Relaxed crystal structures

BaMg4Ga (Pmma), relaxed in r2SCAN:
{"group": "Pmma", "cell": {"a": 8.642, "b": 4.57, "c": 8.299}, "sites": [["Ba", "2e", 0.25, 0, 0.3945], ["Mg", "2a", 0, 0, 0], ["Mg", "2f", 0.25, 0.5, 0.0436], ["Mg", "4j", 0.066, 0.5, 0.719], ["Ga", "2e", 0.25, 0, 0.8023]]}

BaMgSb (P4/nmm), relaxed in r2SCAN:
{"group": "P4/nmm", "origin": 2, "cell": {"a": 4.79, "c": 8.61}, "sites": [["Ba", "2c", 0.25, 0.25, 0.6468], ["Mg", "2a", 0.75, 0.25, 0], ["Sb", "2c", 0.25, 0.25, 0.1968]]}

BaMgGa (P4/nmm), relaxed in r2SCAN:
{"group": "P4/nmm", "origin": 2, "cell": {"a": 4.783, "c": 8.03}, "sites": [["Ba", "2c", 0.25, 0.25, 0.6633], ["Mg", "2a", 0.75, 0.25, 0], ["Ga", "2c", 0.25, 0.25, 0.1982]]}

BaMg3Sb3 (P63/mmc), relaxed in r2SCAN:
{"group": "P6_3/mmc", "cell": {"a": 4.797, "c": 23.385}, "sites": [["Ba", "2a", 0, 0, 0], ["Mg", "4f", "1/3", "2/3", 0.13], ["Mg", "2d", "1/3", "2/3", 0.75], ["Sb", "4f", "1/3", "2/3", 0.5942], ["Sb", "2c", "1/3", "2/3", 0.25]]}

BaMg4Si2 (P42/mnm), relaxed in r2SCAN:
{"group": "P4_2/mnm", "cell": {"a": 8.706, "c": 4.389}, "sites": [["Ba", "2b", 0, 0, 0.5], ["Mg", "8i", 0.9135, 0.3343, 0], ["Si", "4f", 0.217, 0.217, 0]]}

Ba3Mg4Si4 (Immm), relaxed in r2SCAN:
{"group": "Immm", "cell": {"a": 15.752, "b": 7.416, "c": 4.896}, "sites": [["Ba", "2d", 0.5, 0, 0.5], ["Ba", "4e", 0.1213, 0, 0], ["Mg", "8n", 0.3295, 0.2032, 0], ["Si", "4f", 0.2172, 0.5, 0], ["Si", "4h", 0, 0.1666, 0.5]]}

BaMgAl (P4/nmm), relaxed in r2SCAN:
{"group": "P4/nmm", "origin": 2, "cell": {"a": 4.904, "c": 8.13}, "sites": [["Ba", "2c", 0.25, 0.25, 0.6665], ["Mg", "2a", 0.75, 0.25, 0], ["Al", "2c", 0.25, 0.25, 0.1972]]}
